Relaxed structures from a DFT study of interstitial H in amorphous InGaZnO4 of low density (4.75 g/cm³)

They can include metastable forms and reference structures, such as a clean host or a free molecule. Learned potentials proposed many of the starting structures, and made any amorphous part.

A periodic cell (Ga24HIn24O96Zn24, net moment 1 μB), relaxed in HSE06:
169
Lattice="13.7735 0 0 0 13.7735 0 0 0 13.7735" pbc="T T T"
O 11.713 0.187 0.202
Ga 12.933 1.554 0.25
O 3.514 9.552 0.164
O 2.428 6.958 0.354
O 5.702 7.638 0.415
Ga 2.022 10.985 0.366
O 8.779 2.368 0.545
O 0.616 12.312 0.544
O 9.956 5.526 0.624
In 10.589 8.995 0.624
O 5.565 2.644 0.659
Zn 4.542 0.912 0.75
Ga 2.466 5.143 0.759
Ga 7.503 7.157 0.85
Zn 12.442 12.161 0.82
O 6.779 10.777 0.897
Zn 6.846 12.641 0.87
O 2.72 0.625 1.112
O 12.39 4.945 1.458
O 7.28 5.356 1.475
O 8.613 13.491 1.474
In 3.928 7.782 1.58
In 7.378 1.599 1.818
Zn 5.582 4.235 1.883
O 3.975 5.262 1.888
O 13.236 2.044 1.984
O 5.857 0.216 2.134
Ga 10.946 5.899 2.139
O 2.616 11.504 2.08
O 1.442 4.532 2.209
O 9.791 10.192 2.214
O 11.127 7.703 2.267
Ga 13.521 3.84 2.41
Zn 7.695 9.996 2.367
O 7.703 8.024 2.569
O 11.74 12.622 2.583
O 4.863 9.438 2.824
In 9.782 12.211 2.907
In 2.368 13.541 2.939
Zn 12.718 0.4 3.13
O 7.021 3.188 3.08
Zn 8.141 4.82 3.215
Ga 3.819 10.876 3.264
O 3.152 7.391 3.444
Zn 10.112 8.696 3.466
O 10.026 5.124 3.554
In 2.644 5.412 3.697
O 3.66 1.377 3.761
Ga 5.172 0.333 3.864
O 0.65 13.65 3.918
O 8.039 11.137 3.997
O 4.128 12.569 4.039
O 12.987 4.148 4.125
Ga 7.576 7.561 4.35
O 7.034 5.859 4.495
O 9.589 2.314 4.583
O 6.72 0.603 4.738
In 11.07 3.739 4.713
O 3.994 4.136 4.695
In 4.371 8.531 4.677
Zn 7.646 2.363 4.825
O 9.659 13.141 4.818
O 12.212 1.176 4.898
O 9.132 8.344 4.995
O 3.309 10.266 4.992
Zn 7.748 12.83 5.072
Ga 3.265 2.503 5.186
Ga 10.485 0.865 5.368
O 1.479 5.714 5.403
O 1.465 2.552 5.544
O 6.498 8.672 5.486
In 5.622 4.907 5.697
In 0.372 0.738 5.793
In 8.23 10.038 5.85
Zn 3.238 11.924 5.919
In 0.241 4.198 6.04
O 4.458 7.011 6.039
O 6.788 3.305 6.193
O 1.95 13.295 6.494
O 4.126 1.668 6.573
O 11.964 3.845 6.586
Zn 2.735 6.378 6.661
O 7.423 11.8 6.71
O 10.373 1.362 7.17
Zn 5.877 2.06 7.294
In 5.92 7.746 7.372
O 4.369 12.666 7.392
Ga 3.209 0.37 7.523
O 13.4 1.462 7.647
O 5.99 5.541 7.636
O 9.341 9.86 7.624
H 6.432 10.021 7.632
Ga 11.812 2.402 7.744
O 3.451 4.785 7.672
O 6.935 0.54 7.78
Ga 6.13 12.681 7.802
Zn 8.775 0.837 8.045
O 0.647 4.234 8.205
O 7.788 7.343 8.239
O 2.183 7.088 8.417
In 8.644 11.34 8.841
Zn 0.969 2.191 8.861
Ga 2.088 5.178 8.938
Ga 7.284 5.76 8.93
O 5.032 8.78 8.908
O 2.62 1.208 9.015
Ga 4.749 4.597 8.99
Zn 9.103 8.48 8.994
O 5.608 2.921 9.128
O 12.671 6.774 9.234
O 9.556 13.087 9.191
O 6.632 11.715 9.264
O 11.641 3.154 9.443
O 8.289 4.481 9.719
In 0.578 7.839 9.736
Zn 3.463 8.035 9.678
O 8.566 1.835 9.834
In 13.139 4.748 9.909
Ga 7.152 3.018 10.131
O 5.849 5.682 10.128
O 3.278 4.305 10.172
In 6.128 9.97 10.241
Zn 3.945 1.512 10.339
O 8.322 9.836 10.316
Zn 10.043 3.053 10.522
O 0.364 2.811 10.614
O 1.217 5.839 10.569
O 9.601 7.415 10.634
O 2.05 8.986 10.591
Ga 9.368 0.295 10.681
O 5.04 13.75 10.749
O 12.972 9.069 10.905
In 11.656 7.429 11.024
Zn 12.485 2.022 11.202
Zn 8.978 5.692 11.251
O 10.741 1.192 11.457
O 12.063 5.469 11.514
O 3.649 7.041 11.482
Ga 2.838 5.32 11.664
O 6.564 2.614 11.824
O 6.388 8.517 11.758
O 5.119 10.901 11.8
Zn 6.569 0.575 11.87
Zn 8.395 8.563 11.857
Zn 1.626 2.664 12.148
O 9.696 4.101 12.079
In 5.651 6.529 12.076
Ga 4.468 12.58 12.055
O 3.562 2.089 12.159
O 8.39 13.693 12.169
In 2.356 8.392 12.565
Ga 4.982 3.134 12.707
O 4.517 4.88 12.726
O 7.589 5.97 12.654
Ga 12.959 9.513 12.712
O 2.793 12.323 12.821
O 0.627 1.148 12.926
O 12.317 2.876 12.972
O 1.87 4.416 12.98
O 11.842 8.003 13.064
In 11.536 4.706 13.285
O 5.579 13.441 13.348
O 0.901 9.652 13.388
In 5.596 9.685 13.435
In 9.794 0.688 13.573
O 11.803 10.604 13.644
Ga 1.681 13.615 13.583
In 8.374 4.304 13.723
O 8.671 8.369 13.747

A periodic cell (Ga24HIn24O96Zn24, charge -1), relaxed in r2SCAN:
169
Lattice="13.7735 0 0 0 13.7735 0 0 0 13.7735" pbc="T T T"
In 8.19 4.129 0.002
O 3.526 9.594 0.14
O 11.754 0.156 0.209
Ga 12.966 1.535 0.198
O 2.444 6.972 0.33
Ga 2.07 11.023 0.35
O 5.719 7.648 0.394
O 9.829 5.458 0.63
In 10.588 8.932 0.638
O 0.671 12.363 0.56
O 5.387 2.776 0.664
Ga 2.554 5.139 0.694
Zn 4.674 0.989 0.833
O 8.823 2.291 0.759
Ga 7.537 7.062 0.777
Zn 12.503 12.14 0.82
O 6.833 10.808 0.907
Zn 6.894 12.684 0.899
O 2.816 0.665 1.111
O 12.33 4.887 1.406
O 7.227 5.297 1.53
In 3.953 7.779 1.571
O 8.752 13.384 1.581
O 13.257 2.043 1.937
O 4.004 5.318 1.906
Zn 5.564 4.168 2.013
O 6.019 0.285 2.133
O 1.478 4.534 2.144
Ga 10.877 5.814 2.12
O 2.679 11.548 2.071
O 9.804 10.096 2.241
Ga 13.556 3.854 2.325
O 11.089 7.612 2.283
In 7.841 1.405 2.392
Zn 7.663 9.959 2.4
O 7.763 7.966 2.498
O 11.831 12.569 2.604
O 4.904 9.441 2.758
In 9.879 12.066 2.95
In 2.425 13.571 2.934
Zn 12.729 0.417 3.051
O 7 3.149 3.186
Zn 8.127 4.771 3.237
Ga 3.91 10.902 3.224
O 3.116 7.437 3.441
O 10.025 4.975 3.543
Zn 10.046 8.578 3.486
In 2.644 5.432 3.664
Ga 5.275 0.368 3.834
O 3.743 1.4 3.757
O 0.661 13.716 3.872
O 8.042 11.07 4.033
O 4.245 12.597 4.019
O 13.038 4.146 4.054
Ga 7.546 7.517 4.278
O 9.489 2.155 4.391
O 7.021 5.812 4.505
O 6.936 0.63 4.583
In 11.14 3.527 4.573
O 4.033 4.17 4.67
In 4.381 8.534 4.657
O 12.15 1.291 4.796
O 3.356 10.312 4.948
O 9.759 13.004 4.853
Zn 7.634 2.488 5.017
O 9.081 8.278 5.026
Zn 7.82 12.776 5.069
Ga 3.312 2.541 5.17
Ga 10.455 0.801 5.323
O 6.437 8.644 5.274
O 1.491 5.745 5.389
O 1.504 2.588 5.518
In 0.395 0.789 5.741
In 5.575 5.015 5.786
Zn 3.317 11.964 5.872
In 0.232 4.227 5.994
In 8.144 9.953 5.96
O 4.475 7.053 6.103
O 6.771 3.406 6.349
O 1.999 13.336 6.414
O 4.174 1.689 6.547
O 11.944 3.808 6.495
Zn 2.751 6.403 6.654
O 7.528 11.883 6.746
O 10.31 1.396 7.092
Zn 5.839 2.131 7.406
In 6.015 7.921 7.385
O 4.397 12.688 7.376
Ga 3.234 0.396 7.491
H 6.872 9.59 7.533
O 13.377 1.454 7.594
O 3.423 4.764 7.646
O 9.495 9.872 7.637
O 6.914 0.595 7.711
Ga 11.779 2.401 7.687
O 5.925 5.612 7.752
Ga 6.168 12.7 7.801
Zn 8.744 0.857 8.052
O 0.593 4.23 8.172
O 7.885 7.262 8.222
O 2.111 7.081 8.397
Zn 0.955 2.201 8.815
In 8.657 11.351 8.785
Ga 2.032 5.188 8.899
O 2.62 1.247 8.973
Ga 4.717 4.652 9.014
Ga 7.29 5.77 8.99
Zn 9.11 8.489 8.969
O 4.965 8.756 8.972
O 5.521 2.919 9.23
O 12.59 6.768 9.234
O 9.532 13.138 9.195
O 6.661 11.804 9.305
O 11.563 3.127 9.392
In 0.503 7.844 9.733
Zn 3.39 8.06 9.654
O 8.308 4.466 9.756
O 8.464 1.836 9.863
In 13.059 4.74 9.888
Ga 7.094 3.084 10.222
O 3.219 4.368 10.156
In 6.116 10.003 10.182
Zn 3.988 1.599 10.276
O 5.899 5.558 10.252
O 8.324 9.841 10.286
Zn 9.957 3.101 10.469
O 0.296 2.798 10.561
O 1.119 5.839 10.555
O 1.974 9.012 10.568
Ga 9.287 0.309 10.706
O 9.529 7.381 10.672
O 5.077 0.08 10.785
O 12.902 9.066 10.913
In 11.586 7.408 11.05
Zn 12.405 2.02 11.143
O 11.841 5.382 11.449
Zn 8.934 5.676 11.372
O 3.593 7.066 11.432
O 10.697 1.184 11.465
Ga 2.731 5.368 11.648
O 6.374 8.533 11.732
Zn 8.376 8.611 11.831
O 5.155 10.947 11.79
Zn 6.556 0.691 11.971
O 6.555 2.743 11.954
O 3.501 2.163 12.069
Zn 1.581 2.699 12.086
O 9.55 3.98 12.133
In 5.592 6.568 12.107
Ga 4.518 12.632 12.059
O 8.357 13.735 12.241
In 2.354 8.43 12.551
Ga 4.859 3.212 12.738
Ga 12.958 9.49 12.727
O 4.359 4.963 12.774
O 7.522 5.936 12.752
O 2.827 12.352 12.801
O 0.672 1.156 12.9
O 12.319 2.851 12.925
O 1.766 4.442 12.963
O 11.882 7.945 13.097
In 11.394 4.618 13.27
O 0.904 9.697 13.385
In 5.635 9.719 13.429
O 5.597 13.459 13.388
In 9.825 0.7 13.597
Ga 1.762 13.665 13.588
O 8.684 8.344 13.697
O 11.816 10.576 13.685

A periodic cell (Ga24HIn24O96Zn24, charge -1), relaxed in HSE06:
169
Lattice="13.7735 0 0 0 13.7735 0 0 0 13.7735" pbc="T T T"
O 3.502 9.566 0.136
O 11.716 0.189 0.21
Ga 12.93 1.56 0.265
O 2.42 6.959 0.378
O 5.694 7.639 0.395
Ga 2.02 10.988 0.351
O 0.609 12.311 0.52
O 8.784 2.36 0.553
O 9.939 5.528 0.634
In 10.568 8.996 0.623
Zn 4.551 0.904 0.749
O 5.561 2.635 0.666
Ga 2.468 5.139 0.772
Ga 7.515 7.142 0.784
Zn 12.438 12.158 0.816
O 6.775 10.766 0.893
Zn 6.849 12.628 0.861
O 2.724 0.631 1.115
O 12.376 4.954 1.471
O 7.27 5.34 1.467
O 8.615 13.483 1.47
In 3.932 7.799 1.575
In 7.393 1.575 1.832
Zn 5.587 4.224 1.894
O 3.97 5.233 1.899
O 13.226 2.054 1.999
O 5.858 0.203 2.133
Ga 10.934 5.921 2.144
O 2.595 11.519 2.071
O 1.432 4.538 2.223
O 9.783 10.199 2.207
O 11.113 7.722 2.28
Ga 13.509 3.851 2.425
Zn 7.673 10.001 2.393
O 7.746 8.011 2.49
O 11.747 12.613 2.583
O 4.815 9.446 2.772
In 9.782 12.2 2.913
In 2.38 13.556 2.948
Zn 12.715 0.391 3.143
O 7.032 3.169 3.078
Zn 8.143 4.806 3.202
Ga 3.795 10.877 3.251
O 3.169 7.374 3.446
Zn 10.087 8.72 3.483
O 10.023 5.138 3.558
In 2.651 5.404 3.71
O 3.676 1.386 3.774
Ga 5.185 0.331 3.868
O 0.658 13.659 3.922
O 8.038 11.127 4.021
O 4.127 12.572 4.03
O 12.987 4.168 4.143
Ga 7.566 7.55 4.265
O 7.032 5.843 4.458
O 9.59 2.353 4.613
O 6.74 0.605 4.727
In 11.066 3.778 4.737
O 4.011 4.153 4.719
In 4.377 8.527 4.667
Zn 7.634 2.381 4.844
O 9.676 13.185 4.776
O 12.226 1.181 4.908
O 9.087 8.345 4.99
O 3.3 10.268 4.98
Zn 7.781 12.827 5.071
Ga 3.284 2.519 5.2
O 6.438 8.657 5.251
Ga 10.491 0.892 5.369
O 1.499 5.724 5.425
O 1.476 2.562 5.543
In 5.629 4.978 5.727
In 0.387 0.745 5.8
In 8.124 9.985 5.942
Zn 3.265 11.924 5.918
In 0.255 4.208 6.054
O 4.492 7.061 6.107
O 6.773 3.34 6.199
O 1.966 13.295 6.497
O 4.131 1.673 6.583
O 11.975 3.85 6.604
Zn 2.774 6.397 6.682
O 7.529 11.89 6.746
O 10.376 1.365 7.177
Zn 5.873 2.094 7.303
In 6.02 7.912 7.371
O 4.401 12.67 7.38
Ga 3.229 0.364 7.531
H 6.864 9.582 7.514
O 9.482 9.879 7.605
O 13.404 1.457 7.656
O 3.425 4.777 7.682
O 5.951 5.552 7.681
O 6.925 0.584 7.797
Ga 11.815 2.399 7.754
Ga 6.17 12.694 7.81
Zn 8.774 0.82 8.052
O 0.634 4.219 8.22
O 7.889 7.237 8.175
O 2.136 7.079 8.426
In 8.651 11.328 8.778
Zn 0.975 2.183 8.874
Ga 2.071 5.178 8.946
Ga 7.287 5.739 8.923
Zn 9.112 8.476 8.918
O 2.629 1.205 9.02
Ga 4.746 4.622 8.992
O 4.99 8.726 8.979
O 5.565 2.91 9.161
O 12.642 6.754 9.244
O 9.562 13.083 9.192
O 6.664 11.77 9.296
O 11.627 3.146 9.457
O 8.289 4.451 9.727
In 0.544 7.823 9.746
Zn 3.423 8.029 9.691
O 8.544 1.822 9.852
In 13.126 4.739 9.924
Ga 7.13 3.014 10.144
O 3.273 4.316 10.179
O 5.885 5.631 10.172
In 6.119 9.984 10.177
Zn 3.99 1.577 10.31
O 8.311 9.813 10.254
Zn 10.007 3.06 10.513
O 0.35 2.796 10.625
O 1.196 5.824 10.583
O 9.586 7.403 10.622
O 2.003 8.971 10.609
Ga 9.354 0.277 10.682
O 5.035 0.007 10.752
O 12.937 9.063 10.905
In 11.624 7.421 11.035
Zn 12.459 2.026 11.213
Zn 8.948 5.699 11.255
O 10.723 1.184 11.468
O 12.067 5.468 11.535
O 3.622 7.032 11.499
Ga 2.829 5.313 11.678
O 6.381 8.53 11.739
O 6.565 2.619 11.846
Zn 8.39 8.594 11.806
O 5.121 10.913 11.771
Zn 6.569 0.573 11.87
Ga 4.469 12.588 12.036
O 3.561 2.107 12.148
Zn 1.628 2.663 12.148
O 9.684 4.109 12.084
In 5.638 6.548 12.07
O 8.384 13.683 12.18
In 2.335 8.381 12.576
Ga 4.977 3.142 12.721
O 4.51 4.888 12.74
O 7.578 5.982 12.683
Ga 12.943 9.505 12.713
O 2.792 12.335 12.812
O 0.627 1.16 12.947
O 12.294 2.873 12.987
O 1.86 4.414 12.996
O 11.838 7.994 13.079
In 11.518 4.707 13.298
O 5.578 13.433 13.346
O 0.883 9.649 13.395
In 5.596 9.692 13.403
In 9.797 0.687 13.566
O 11.789 10.605 13.638
Ga 1.683 13.62 13.586
In 8.36 4.289 13.725
O 8.68 8.376 13.689

A periodic cell (Ga24HIn24O96Zn24, charge +1), relaxed in r2SCAN:
169
Lattice="13.7735 0 0 0 13.7735 0 0 0 13.7735" pbc="T T T"
Ga 13.022 1.535 0.144
O 3.567 9.596 0.129
O 11.816 0.148 0.154
O 2.486 6.981 0.271
Ga 2.112 11.042 0.318
O 5.744 7.656 0.41
O 0.738 12.401 0.527
Ga 2.571 5.149 0.649
O 9.842 5.459 0.582
In 10.642 8.922 0.638
O 8.887 2.321 0.704
O 5.42 2.779 0.672
Ga 7.544 7.062 0.818
Zn 12.572 12.146 0.787
O 6.849 10.845 0.928
Zn 4.745 1.002 0.968
Zn 6.956 12.721 0.962
O 2.878 0.665 1.112
O 12.336 4.864 1.363
O 7.243 5.294 1.538
In 3.961 7.776 1.56
O 8.813 13.416 1.571
O 13.284 2.041 1.888
O 4.015 5.33 1.884
Zn 5.564 4.176 2.011
O 1.495 4.541 2.098
Ga 10.88 5.77 2.086
O 2.698 11.527 2.052
O 9.827 10.066 2.25
O 6.154 0.329 2.291
Ga 13.579 3.852 2.278
O 11.097 7.567 2.262
Zn 7.7 9.919 2.346
In 7.98 1.49 2.366
O 7.731 7.951 2.582
O 11.857 12.575 2.566
O 4.955 9.434 2.804
In 9.92 12.053 2.896
In 2.401 13.549 2.9
Zn 12.732 0.438 2.983
O 6.986 3.148 3.209
Ga 3.921 10.894 3.216
Zn 8.105 4.791 3.265
O 3.122 7.441 3.423
O 10.018 4.91 3.499
Zn 10.062 8.514 3.465
In 2.653 5.43 3.627
O 3.713 1.387 3.744
O 0.637 13.728 3.845
Ga 5.242 0.365 3.925
O 13.034 4.11 4.003
O 8.022 11.065 3.971
O 4.2 12.589 4.013
O 9.386 2.043 4.249
Ga 7.539 7.538 4.379
In 11.138 3.451 4.489
O 4.022 4.133 4.649
O 7.026 5.827 4.581
O 12.06 1.296 4.734
In 4.376 8.534 4.657
O 9.699 12.935 4.838
O 3.327 10.287 4.928
Zn 7.737 12.756 4.936
O 6.699 0.57 5.016
Zn 7.557 2.406 4.992
O 9.117 8.278 5.034
Ga 3.261 2.519 5.146
Ga 10.379 0.754 5.257
O 1.482 5.719 5.339
O 1.467 2.573 5.524
O 6.49 8.701 5.533
In 0.333 0.788 5.705
In 5.562 4.924 5.78
In 8.269 10.026 5.839
Zn 3.146 11.938 5.814
In 0.194 4.228 5.946
O 4.46 6.98 6.013
O 6.777 3.324 6.391
O 11.899 3.791 6.421
O 1.898 13.314 6.414
O 4.108 1.644 6.539
Zn 2.719 6.367 6.606
O 7.425 11.832 6.661
O 10.2 1.43 7.006
O 4.269 12.624 7.322
Zn 5.731 2.122 7.392
In 5.894 7.754 7.375
Ga 3.142 0.363 7.479
O 13.318 1.452 7.553
Ga 11.724 2.408 7.626
O 3.47 4.75 7.617
O 5.973 5.574 7.736
O 9.296 9.869 7.657
Ga 6.011 12.46 7.653
O 6.705 0.468 8.106
Zn 8.714 0.943 8.078
O 0.601 4.243 8.121
O 2.176 7.077 8.357
O 7.723 7.432 8.352
Zn 0.924 2.196 8.767
O 5.001 8.863 8.838
Ga 2.048 5.181 8.863
In 8.602 11.378 8.852
O 2.6 1.227 8.979
Ga 4.721 4.614 9.015
Ga 7.299 5.817 9.014
H 6.484 0.466 9.064
Zn 9.101 8.522 9.068
O 5.548 2.898 9.228
O 12.624 6.796 9.204
O 6.547 11.657 9.181
O 9.417 13.191 9.173
O 11.547 3.139 9.327
Zn 3.445 8.08 9.592
O 8.355 4.527 9.73
In 0.55 7.865 9.697
O 8.412 1.879 9.842
In 13.065 4.76 9.835
O 3.218 4.356 10.134
Zn 3.973 1.56 10.285
Ga 7.091 3.204 10.254
O 5.919 5.489 10.261
In 6.111 9.958 10.251
Zn 9.974 3.15 10.428
O 8.331 9.903 10.366
O 0.297 2.825 10.509
O 1.139 5.858 10.507
O 2.043 9.027 10.516
Ga 9.276 0.367 10.707
O 9.557 7.432 10.691
O 5.224 0.142 10.801
O 12.961 9.069 10.9
In 11.639 7.421 11.03
Zn 12.419 2.036 11.087
O 10.712 1.212 11.411
O 11.81 5.377 11.387
Zn 8.993 5.712 11.388
O 3.647 7.07 11.367
Ga 2.732 5.391 11.61
O 6.382 8.508 11.746
O 5.263 11.001 11.838
Zn 8.39 8.619 11.896
Zn 1.588 2.728 12.038
O 6.588 2.839 11.99
Zn 6.617 0.818 12.098
O 3.514 2.157 12.059
O 9.549 3.983 12.099
In 5.603 6.544 12.13
Ga 4.628 12.689 12.096
O 8.387 0.001 12.252
In 2.405 8.451 12.507
O 7.545 5.965 12.745
Ga 13.004 9.497 12.713
Ga 4.844 3.212 12.759
O 4.344 4.965 12.778
O 2.92 12.386 12.782
O 0.735 1.173 12.863
O 12.337 2.841 12.878
O 1.764 4.463 12.917
O 11.914 7.95 13.073
In 11.412 4.606 13.228
O 0.959 9.722 13.337
In 5.665 9.732 13.466
O 5.662 13.526 13.461
In 9.897 0.713 13.572
Ga 1.844 13.7 13.552
In 8.193 4.146 13.743
O 11.867 10.567 13.694
O 8.684 8.365 13.766

A periodic cell (Ga24HIn24O96Zn24, charge +1), relaxed in HSE06:
169
Lattice="13.7735 0 0 0 13.7735 0 0 0 13.7735" pbc="T T T"
O 3.535 9.567 0.129
O 11.746 0.19 0.16
Ga 12.962 1.563 0.22
O 2.455 6.966 0.317
Ga 2.055 11.001 0.322
O 5.713 7.647 0.41
O 0.656 12.327 0.488
O 8.788 2.377 0.554
O 9.958 5.531 0.6
In 10.62 8.987 0.615
O 5.563 2.644 0.681
Ga 2.476 5.152 0.736
Zn 4.56 0.913 0.815
Ga 7.511 7.154 0.847
Zn 12.484 12.166 0.783
O 6.79 10.79 0.893
Zn 6.875 12.651 0.889
O 2.731 0.639 1.105
O 12.391 4.941 1.434
O 7.28 5.35 1.478
O 8.633 13.502 1.486
In 3.933 7.79 1.564
In 7.385 1.624 1.82
Zn 5.582 4.245 1.898
O 3.976 5.263 1.882
O 13.246 2.048 1.958
O 2.633 11.514 2.045
Ga 10.949 5.89 2.12
O 5.898 0.223 2.205
O 1.448 4.538 2.185
O 9.812 10.177 2.208
O 11.136 7.692 2.257
Zn 7.722 9.975 2.331
Ga 13.529 3.846 2.386
O 11.765 12.632 2.542
O 7.695 8.012 2.579
O 4.864 9.438 2.821
In 9.82 12.194 2.873
In 2.352 13.537 2.915
Zn 12.719 0.42 3.097
O 7.01 3.191 3.109
Zn 8.14 4.831 3.221
Ga 3.814 10.874 3.244
O 3.151 7.387 3.424
O 10.028 5.113 3.533
Zn 10.124 8.672 3.462
In 2.653 5.405 3.677
O 3.644 1.374 3.756
Ga 5.149 0.33 3.915
O 0.639 13.656 3.905
O 8.039 11.133 3.956
O 4.098 12.565 4.042
O 12.987 4.139 4.101
Ga 7.566 7.575 4.367
O 7.047 5.862 4.528
O 9.556 2.311 4.56
In 11.069 3.719 4.678
O 3.999 4.119 4.697
In 4.353 8.526 4.666
Zn 7.622 2.358 4.831
O 9.646 13.133 4.776
O 6.636 0.598 4.915
O 12.179 1.192 4.87
Zn 7.728 12.827 4.942
O 9.129 8.359 4.991
O 3.265 10.246 4.957
Ga 3.238 2.497 5.176
Ga 10.454 0.862 5.331
O 1.49 5.698 5.383
O 6.497 8.704 5.527
O 1.448 2.543 5.551
In 5.621 4.901 5.702
In 0.331 0.742 5.774
In 8.237 10.066 5.818
Zn 3.099 11.894 5.87
In 0.227 4.204 6.019
O 4.471 6.981 6.004
O 6.781 3.276 6.237
O 1.875 13.272 6.5
O 4.086 1.613 6.559
O 11.949 3.837 6.557
Zn 2.743 6.354 6.641
O 7.396 11.845 6.622
O 10.32 1.37 7.138
Zn 5.769 2.108 7.294
O 4.277 12.599 7.343
In 5.912 7.718 7.354
Ga 3.147 0.33 7.516
O 13.369 1.452 7.635
O 9.277 9.882 7.623
Ga 11.789 2.404 7.719
O 3.472 4.76 7.662
O 6.001 5.53 7.651
Ga 6.019 12.445 7.664
O 6.753 0.456 8.061
Zn 8.783 0.881 8.1
O 0.649 4.232 8.181
O 7.767 7.369 8.264
O 2.204 7.073 8.391
Zn 0.954 2.182 8.839
O 5.045 8.807 8.844
Ga 2.091 5.17 8.92
Ga 7.307 5.768 8.933
In 8.626 11.34 8.876
H 6.517 0.494 9.005
O 2.616 1.189 9.018
Ga 4.753 4.59 8.998
Zn 9.103 8.492 9.004
O 5.614 2.897 9.146
O 12.684 6.783 9.211
O 6.581 11.624 9.166
O 9.466 13.121 9.205
O 11.621 3.158 9.412
Zn 3.482 8.047 9.628
O 8.339 4.495 9.702
In 0.594 7.846 9.708
O 8.479 1.829 9.845
In 13.133 4.756 9.878
Ga 7.14 3.12 10.184
O 3.28 4.304 10.167
O 5.904 5.586 10.165
In 6.119 9.935 10.238
Zn 3.947 1.528 10.335
O 8.323 9.852 10.336
Zn 10.037 3.072 10.502
O 1.218 5.843 10.546
O 0.359 2.824 10.584
O 9.61 7.438 10.635
O 2.075 8.991 10.551
O 5.163 0.056 10.74
Ga 9.353 0.317 10.719
O 12.993 9.071 10.885
In 11.674 7.438 11.005
Zn 12.485 2.036 11.176
Zn 9.011 5.715 11.267
O 10.734 1.228 11.428
O 3.673 7.042 11.435
O 12.019 5.458 11.469
Ga 2.827 5.339 11.647
O 6.388 8.508 11.751
O 5.196 10.95 11.796
O 6.585 2.708 11.88
Zn 8.402 8.57 11.874
Zn 6.614 0.688 11.971
Ga 4.549 12.631 12.041
O 3.568 2.097 12.148
Zn 1.623 2.687 12.121
O 9.678 4.093 12.071
In 5.653 6.523 12.088
O 8.405 13.717 12.218
In 2.381 8.402 12.528
Ga 4.957 3.154 12.739
O 4.493 4.898 12.747
O 7.601 5.994 12.661
Ga 12.984 9.514 12.692
O 2.86 12.365 12.782
O 0.654 1.162 12.899
O 12.327 2.881 12.948
O 1.86 4.431 12.959
O 11.867 8.001 13.047
In 11.539 4.708 13.263
O 0.932 9.667 13.348
In 5.614 9.699 13.428
O 5.611 13.489 13.378
Ga 1.726 13.637 13.542
In 9.822 0.7 13.61
O 11.83 10.599 13.634
In 8.37 4.309 13.715
O 8.678 8.383 13.761
